Relaxed structures from a DFT study of Al(Me-amd)(C2H5) adsorbed on Al-terminated RuAl(100)

They can include metastable forms and reference structures, such as a clean host or a free molecule. Learned potentials proposed many of the starting structures, and made any amorphous part.

A slab (Al49C6H14N2Ru36), relaxed in rev-vdW-DF2 with the first 48 atoms held:
107
Lattice="10.7907 0 0 -4.1503 9.9606 0 0 0 27.5" pbc="T T F"
Al 0 0 6
Al 4.15 0.83 6
Al 8.3 1.66 6
Al 1.66 2.49 6
Al 5.81 3.32 6
Al -0.83 4.15 6
Al 3.32 4.98 6
Al 7.471 5.81 6
Al 0.83 6.64 6
Al 4.98 7.471 6
Al -1.66 8.3 6
Al 2.49 9.131 6
Ru 2.075 0.415 7.496
Ru 6.225 1.245 7.496
Ru -0.415 2.075 7.496
Ru 3.735 2.905 7.496
Ru 7.886 3.735 7.496
Ru 1.245 4.565 7.496
Ru 5.395 5.395 7.496
Ru -1.245 6.225 7.496
Ru 2.905 7.056 7.496
Ru 7.055 7.886 7.496
Ru 0.415 8.716 7.496
Ru 4.565 9.546 7.496
Al 0 0 8.993
Al 4.15 0.83 8.993
Al 8.3 1.66 8.993
Al 1.66 2.49 8.993
Al 5.81 3.32 8.993
Al -0.83 4.15 8.993
Al 3.32 4.98 8.993
Al 7.471 5.81 8.993
Al 0.83 6.64 8.993
Al 4.98 7.471 8.993
Al -1.66 8.3 8.993
Al 2.49 9.131 8.993
Ru 2.075 0.415 10.489
Ru 6.225 1.245 10.489
Ru -0.415 2.075 10.489
Ru 3.735 2.905 10.489
Ru 7.886 3.735 10.489
Ru 1.245 4.565 10.489
Ru 5.395 5.395 10.489
Ru -1.245 6.225 10.489
Ru 2.905 7.056 10.489
Ru 7.055 7.886 10.489
Ru 0.415 8.716 10.489
Ru 4.565 9.546 10.489
Al 5.804 3.335 11.947
Al 7.454 5.81 11.946
Al 4.146 0.83 11.951
Al 8.31 1.647 11.956
Al 1.663 2.496 11.961
Al -0.814 4.147 11.956
Al 3.31 5.004 11.997
Al 0.859 6.638 11.984
Al 4.954 7.47 11.996
Al -1.661 8.305 11.95
Al 2.504 9.104 11.985
Al 6.636 9.956 11.96
Ru 2.079 0.412 13.511
Ru 6.223 1.274 13.477
Ru -0.414 2.074 13.509
Ru 3.741 2.897 13.531
Ru 7.896 3.727 13.506
Ru 1.27 4.572 13.549
Ru 5.378 5.406 13.502
Ru -1.274 6.215 13.475
Ru 7.065 7.883 13.53
Ru 0.421 8.712 13.5
Ru 4.57 9.521 13.546
Ru 2.891 7.065 13.981
Al 0.009 0.011 14.773
Al 4.149 0.819 14.773
Al 8.308 1.652 14.775
Al 1.653 2.477 14.773
Al 5.83 3.345 14.759
Al -0.82 4.147 14.774
Al 7.455 5.782 14.758
Al 0.655 6.608 14.807
Al -1.649 8.305 14.772
Al 2.457 9.306 14.812
Al 3.398 4.854 14.914
Al 5.125 7.446 14.907
Al 2.884 7.071 16.482
N 3.596 5.228 17.108
N 4.866 7.097 17.126
H 2.042 3.892 17.489
H 5.595 9.012 17.514
C 4.718 5.83 17.57
H 6.846 7.752 17.602
H 3.654 3.165 17.68
C 5.793 7.981 17.839
H 1.364 8.656 17.836
C 3.063 4.082 17.851
H 0.918 6.983 18.1
C 1.792 7.662 18.054
H 5.638 4.094 18.427
H 6.678 5.548 18.385
C 5.653 5.186 18.542
H 3.018 4.291 18.933
H 5.643 7.921 18.93
C 2.508 7.682 19.409
H 3.3 8.447 19.434
H 5.369 5.422 19.582
H 2.987 6.714 19.638
H 1.823 7.899 20.246

A slab (Al49C6H14N2Ru36), relaxed in rev-vdW-DF2 with the first 48 atoms held:
107
Lattice="10.7907 0 0 -4.1503 9.9606 0 0 0 27.5" pbc="T T F"
Al 0 0 6
Al 4.15 0.83 6
Al 8.3 1.66 6
Al 1.66 2.49 6
Al 5.81 3.32 6
Al -0.83 4.15 6
Al 3.32 4.98 6
Al 7.471 5.81 6
Al 0.83 6.64 6
Al 4.98 7.471 6
Al -1.66 8.3 6
Al 2.49 9.131 6
Ru 2.075 0.415 7.496
Ru 6.225 1.245 7.496
Ru -0.415 2.075 7.496
Ru 3.735 2.905 7.496
Ru 7.886 3.735 7.496
Ru 1.245 4.565 7.496
Ru 5.395 5.395 7.496
Ru -1.245 6.225 7.496
Ru 2.905 7.056 7.496
Ru 7.055 7.886 7.496
Ru 0.415 8.716 7.496
Ru 4.565 9.546 7.496
Al 0 0 8.993
Al 4.15 0.83 8.993
Al 8.3 1.66 8.993
Al 1.66 2.49 8.993
Al 5.81 3.32 8.993
Al -0.83 4.15 8.993
Al 3.32 4.98 8.993
Al 7.471 5.81 8.993
Al 0.83 6.64 8.993
Al 4.98 7.471 8.993
Al -1.66 8.3 8.993
Al 2.49 9.131 8.993
Ru 2.075 0.415 10.489
Ru 6.225 1.245 10.489
Ru -0.415 2.075 10.489
Ru 3.735 2.905 10.489
Ru 7.886 3.735 10.489
Ru 1.245 4.565 10.489
Ru 5.395 5.395 10.489
Ru -1.245 6.225 10.489
Ru 2.905 7.056 10.489
Ru 7.055 7.886 10.489
Ru 0.415 8.716 10.489
Ru 4.565 9.546 10.489
Al 4.158 0.821 11.963
Al 8.303 1.662 11.973
Al 1.656 2.511 11.963
Al 5.812 3.334 11.977
Al -0.821 4.124 11.978
Al 3.341 4.995 11.995
Al 7.443 5.805 11.978
Al 0.858 6.639 11.979
Al 4.952 7.458 11.993
Al -1.669 8.32 11.972
Al 2.5 9.118 11.977
Al 6.631 9.953 11.972
Ru -1.246 6.226 13.401
Ru 2.073 0.438 13.477
Ru 6.222 1.234 13.518
Ru -0.413 2.079 13.536
Ru 3.747 2.899 13.517
Ru 7.9 3.758 13.52
Ru 1.235 4.581 13.531
Ru 7.046 7.855 13.526
Ru 0.422 8.683 13.522
Ru 4.562 9.542 13.54
Ru 5.441 5.412 13.609
Ru 2.858 7.046 13.604
Al 4.135 0.804 14.778
Al 8.297 1.687 14.78
Al 1.66 2.508 14.785
Al 5.84 3.311 14.789
Al 3.319 4.961 14.799
Al 4.965 7.477 14.828
Al -1.677 8.35 14.836
Al 2.476 9.133 14.822
Al -4.128 9.953 14.777
Al -0.828 4.155 14.925
Al 7.639 5.805 14.993
Al 0.672 6.574 14.997
C -0.99 4.932 16.808
N 8.409 5.647 16.865
N 0.01 6.135 16.872
Al -1.483 7.342 17.196
H 7.102 4.104 17.581
H 1.817 5.229 17.591
C 7.432 5.132 17.836
H 6.538 5.776 17.808
C 1.108 6.042 17.848
H 1.676 6.986 17.827
H 9.263 3.141 17.879
H 0.2 3.493 17.885
C -0.795 3.959 17.957
H -3.029 9.824 18.314
H 7.807 5.124 18.872
H 0.762 5.881 18.882
H 6.866 8.404 18.871
H -0.888 4.398 18.968
C -1.738 8.181 18.98
C -3.027 9.016 19.064
H -0.864 8.818 19.204
H -1.742 7.395 19.758
H -3.165 9.485 20.053

A slab (Al49C6H14N2Ru36), relaxed in rev-vdW-DF2 with the first 48 atoms held:
107
Lattice="10.7907 0 0 -4.1503 9.9606 0 0 0 27.5" pbc="T T F"
Al 0 0 6
Al 4.15 0.83 6
Al 8.3 1.66 6
Al 1.66 2.49 6
Al 5.81 3.32 6
Al -0.83 4.15 6
Al 3.32 4.98 6
Al 7.471 5.81 6
Al 0.83 6.64 6
Al 4.98 7.471 6
Al -1.66 8.3 6
Al 2.49 9.131 6
Ru 2.075 0.415 7.496
Ru 6.225 1.245 7.496
Ru -0.415 2.075 7.496
Ru 3.735 2.905 7.496
Ru 7.886 3.735 7.496
Ru 1.245 4.565 7.496
Ru 5.395 5.395 7.496
Ru -1.245 6.225 7.496
Ru 2.905 7.056 7.496
Ru 7.055 7.886 7.496
Ru 0.415 8.716 7.496
Ru 4.565 9.546 7.496
Al 0 0 8.993
Al 4.15 0.83 8.993
Al 8.3 1.66 8.993
Al 1.66 2.49 8.993
Al 5.81 3.32 8.993
Al -0.83 4.15 8.993
Al 3.32 4.98 8.993
Al 7.471 5.81 8.993
Al 0.83 6.64 8.993
Al 4.98 7.471 8.993
Al -1.66 8.3 8.993
Al 2.49 9.131 8.993
Ru 2.075 0.415 10.489
Ru 6.225 1.245 10.489
Ru -0.415 2.075 10.489
Ru 3.735 2.905 10.489
Ru 7.886 3.735 10.489
Ru 1.245 4.565 10.489
Ru 5.395 5.395 10.489
Ru -1.245 6.225 10.489
Ru 2.905 7.056 10.489
Ru 7.055 7.886 10.489
Ru 0.415 8.716 10.489
Ru 4.565 9.546 10.489
Al 4.145 0.805 11.995
Al 8.312 1.656 11.963
Al 1.672 2.465 11.979
Al 5.789 3.316 11.963
Al -0.852 4.151 11.972
Al 3.348 4.982 11.978
Al 7.474 5.822 11.972
Al 0.825 6.667 11.978
Al 4.979 7.468 11.973
Al -1.659 8.332 11.993
Al 2.478 9.124 11.977
Al -4.135 9.957 11.977
Ru 1.245 4.566 13.401
Ru 6.235 1.237 13.517
Ru -0.383 2.081 13.522
Ru 3.717 2.909 13.531
Ru 7.863 3.728 13.477
Ru 5.393 5.392 13.536
Ru -1.22 6.245 13.526
Ru 2.89 7.034 13.52
Ru 7.057 7.89 13.54
Ru 4.574 9.553 13.518
Ru 2.066 0.463 13.604
Ru 0.417 8.667 13.609
Al 10.783 0.012 14.822
Al 4.168 0.839 14.798
Al 8.319 1.684 14.778
Al 5.794 3.313 14.785
Al -0.882 4.146 14.836
Al 7.486 5.793 14.777
Al 4.955 7.463 14.78
Al -1.672 8.312 14.827
Al 2.51 9.107 14.79
Al 3.317 4.976 14.925
Al 1.662 2.661 14.997
Al 0.899 6.486 14.993
C 2.537 4.827 16.808
N 1.814 3.44 16.872
N 1.341 5.835 16.865
Al 0.124 4.35 17.196
H 3.348 2.124 17.589
H 2.256 7.638 17.581
H 1.673 1.574 17.825
C 2.325 2.463 17.847
C 1.437 6.934 17.837
H 0.497 7.508 17.811
H 4.324 4.285 17.885
H 3.981 6.014 17.88
C 3.51 5.022 17.957
H 8.013 4.734 18.322
H 2.339 2.843 18.881
H -1.855 6.14 18.871
H 1.591 6.591 18.873
C -0.743 4.245 18.981
H 3.069 4.938 18.968
C -2.038 5.071 19.068
H -0.959 3.185 19.208
H -0.027 4.577 19.756
H 8.272 5.003 20.059

A slab (Al49C6H14N2Ru36), relaxed in rev-vdW-DF2 with the first 48 atoms held:
107
Lattice="10.7907 0 0 -4.1503 9.9606 0 0 0 27.5" pbc="T T F"
Al 0 0 6
Al 4.15 0.83 6
Al 8.3 1.66 6
Al 1.66 2.49 6
Al 5.81 3.32 6
Al -0.83 4.15 6
Al 3.32 4.98 6
Al 7.471 5.81 6
Al 0.83 6.64 6
Al 4.98 7.471 6
Al -1.66 8.3 6
Al 2.49 9.131 6
Ru 2.075 0.415 7.496
Ru 6.225 1.245 7.496
Ru -0.415 2.075 7.496
Ru 3.735 2.905 7.496
Ru 7.886 3.735 7.496
Ru 1.245 4.565 7.496
Ru 5.395 5.395 7.496
Ru -1.245 6.225 7.496
Ru 2.905 7.056 7.496
Ru 7.055 7.886 7.496
Ru 0.415 8.716 7.496
Ru 4.565 9.546 7.496
Al 0 0 8.993
Al 4.15 0.83 8.993
Al 8.3 1.66 8.993
Al 1.66 2.49 8.993
Al 5.81 3.32 8.993
Al -0.83 4.15 8.993
Al 3.32 4.98 8.993
Al 7.471 5.81 8.993
Al 0.83 6.64 8.993
Al 4.98 7.471 8.993
Al -1.66 8.3 8.993
Al 2.49 9.131 8.993
Ru 2.075 0.415 10.489
Ru 6.225 1.245 10.489
Ru -0.415 2.075 10.489
Ru 3.735 2.905 10.489
Ru 7.886 3.735 10.489
Ru 1.245 4.565 10.489
Ru 5.395 5.395 10.489
Ru -1.245 6.225 10.489
Ru 2.905 7.056 10.489
Ru 7.055 7.886 10.489
Ru 0.415 8.716 10.489
Ru 4.565 9.546 10.489
Al 0.831 6.64 11.948
Al -1.661 8.301 11.947
Al 10.768 0.001 11.952
Al 4.178 0.839 11.985
Al 8.275 1.656 12
Al 1.67 2.499 11.96
Al 5.817 3.295 11.999
Al -0.829 4.144 11.955
Al 3.33 4.961 11.952
Al 7.463 5.809 11.955
Al 4.984 7.482 11.961
Al 2.488 9.159 11.986
Ru 2.046 0.408 13.475
Ru -0.406 2.081 13.528
Ru 3.768 2.903 13.54
Ru 7.881 3.729 13.509
Ru 1.251 4.569 13.521
Ru 5.397 5.405 13.532
Ru -1.238 6.235 13.481
Ru 2.911 7.025 13.476
Ru 7.055 7.891 13.518
Ru 0.415 8.714 13.511
Ru 4.55 9.574 13.544
Ru 6.217 1.231 13.983
Al 3.978 0.793 14.805
Al 1.673 2.494 14.772
Al -0.838 4.178 14.757
Al 3.318 4.97 14.775
Al 7.5 5.813 14.758
Al 0.823 6.64 14.777
Al 4.981 7.485 14.773
Al -1.66 8.293 14.772
Al 2.519 8.952 14.811
Al 6.635 9.956 14.773
Al 8.428 1.752 14.919
Al 5.845 3.469 14.919
Al 6.224 1.22 16.483
N 8.082 1.966 17.076
N 6.185 3.212 17.091
H 9.434 0.428 17.466
H 4.248 3.881 17.478
C 7.451 3.068 17.554
H -0.574 9.673 17.576
H -0.663 2.048 17.703
H 5.484 5.136 17.716
C 9.218 1.439 17.84
C 5.266 4.063 17.853
C 5.63 0.249 18.131
H 1.856 9.17 18.094
C 4.115 0.233 18.387
H 3.695 1.251 18.443
H -1.646 3.995 18.482
H 7.659 4.989 18.475
C 8.051 3.969 18.581
H 8.981 1.371 18.915
H 5.292 3.82 18.929
H 6.152 0.724 18.984
H -0.299 9.678 19.328
H 7.814 3.623 19.603

A slab (Al49C6H14N2Ru36), relaxed in rev-vdW-DF2 with the first 48 atoms held:
107
Lattice="10.7907 0 0 -4.1503 9.9606 0 0 0 27.5" pbc="T T F"
Al 0 0 6
Al 4.15 0.83 6
Al 8.3 1.66 6
Al 1.66 2.49 6
Al 5.81 3.32 6
Al -0.83 4.15 6
Al 3.32 4.98 6
Al 7.471 5.81 6
Al 0.83 6.64 6
Al 4.98 7.471 6
Al -1.66 8.3 6
Al 2.49 9.131 6
Ru 2.075 0.415 7.496
Ru 6.225 1.245 7.496
Ru -0.415 2.075 7.496
Ru 3.735 2.905 7.496
Ru 7.886 3.735 7.496
Ru 1.245 4.565 7.496
Ru 5.395 5.395 7.496
Ru -1.245 6.225 7.496
Ru 2.905 7.056 7.496
Ru 7.055 7.886 7.496
Ru 0.415 8.716 7.496
Ru 4.565 9.546 7.496
Al 0 0 8.993
Al 4.15 0.83 8.993
Al 8.3 1.66 8.993
Al 1.66 2.49 8.993
Al 5.81 3.32 8.993
Al -0.83 4.15 8.993
Al 3.32 4.98 8.993
Al 7.471 5.81 8.993
Al 0.83 6.64 8.993
Al 4.98 7.471 8.993
Al -1.66 8.3 8.993
Al 2.49 9.131 8.993
Ru 2.075 0.415 10.489
Ru 6.225 1.245 10.489
Ru -0.415 2.075 10.489
Ru 3.735 2.905 10.489
Ru 7.886 3.735 10.489
Ru 1.245 4.565 10.489
Ru 5.395 5.395 10.489
Ru -1.245 6.225 10.489
Ru 2.905 7.056 10.489
Ru 7.055 7.886 10.489
Ru 0.415 8.716 10.489
Ru 4.565 9.546 10.489
Al 4.172 0.83 11.973
Al 8.321 1.665 11.963
Al 1.649 2.515 11.979
Al 5.799 3.324 11.963
Al -0.825 4.176 11.994
Al 3.305 4.984 11.977
Al 7.483 5.817 11.977
Al 0.829 6.61 11.993
Al 4.982 7.473 11.972
Al -1.654 8.273 11.978
Al 2.486 9.119 11.972
Al 6.612 9.959 11.977
Ru 2.075 0.414 13.399
Ru 6.245 1.252 13.479
Ru -0.396 2.071 13.53
Ru 3.704 2.899 13.523
Ru 7.876 3.744 13.516
Ru 5.387 5.388 13.518
Ru 2.904 7.051 13.539
Ru 7.072 7.908 13.521
Ru 0.39 8.697 13.528
Ru 4.568 9.549 13.534
Ru 1.255 4.518 13.604
Ru -1.247 6.275 13.61
Al 4.199 0.834 14.843
Al 8.317 1.667 14.783
Al 5.793 3.297 14.778
Al -0.848 4.142 14.797
Al 3.327 4.968 14.821
Al 7.45 5.834 14.79
Al 0.842 6.629 14.827
Al 5.006 7.479 14.779
Al 2.475 9.148 14.776
Al 0.001 0.005 14.924
Al 1.662 2.317 14.993
Al -1.729 8.46 14.996
C 0.776 0.155 16.809
N 1.497 1.544 16.875
N -2.176 9.115 16.872
Al 3.191 0.638 17.215
H -0.063 2.885 17.479
H 7.706 7.295 17.55
C 0.938 2.535 17.808
H 1.601 3.416 17.822
H -1.333 7.442 17.819
C -2.28 8.005 17.831
H 9.773 0.69 17.878
H 5.976 8.923 17.878
C 6.441 9.918 17.955
H 0.847 2.164 18.84
H 4.883 1.491 18.936
H -2.462 8.335 18.866
H 0.238 0.047 18.967
C 4.099 0.715 18.985
H 0.505 9.722 19.067
C 3.234 0.925 20.238
H 2.76 1.918 20.24
H 2.423 0.182 20.314
H 3.823 0.849 21.168
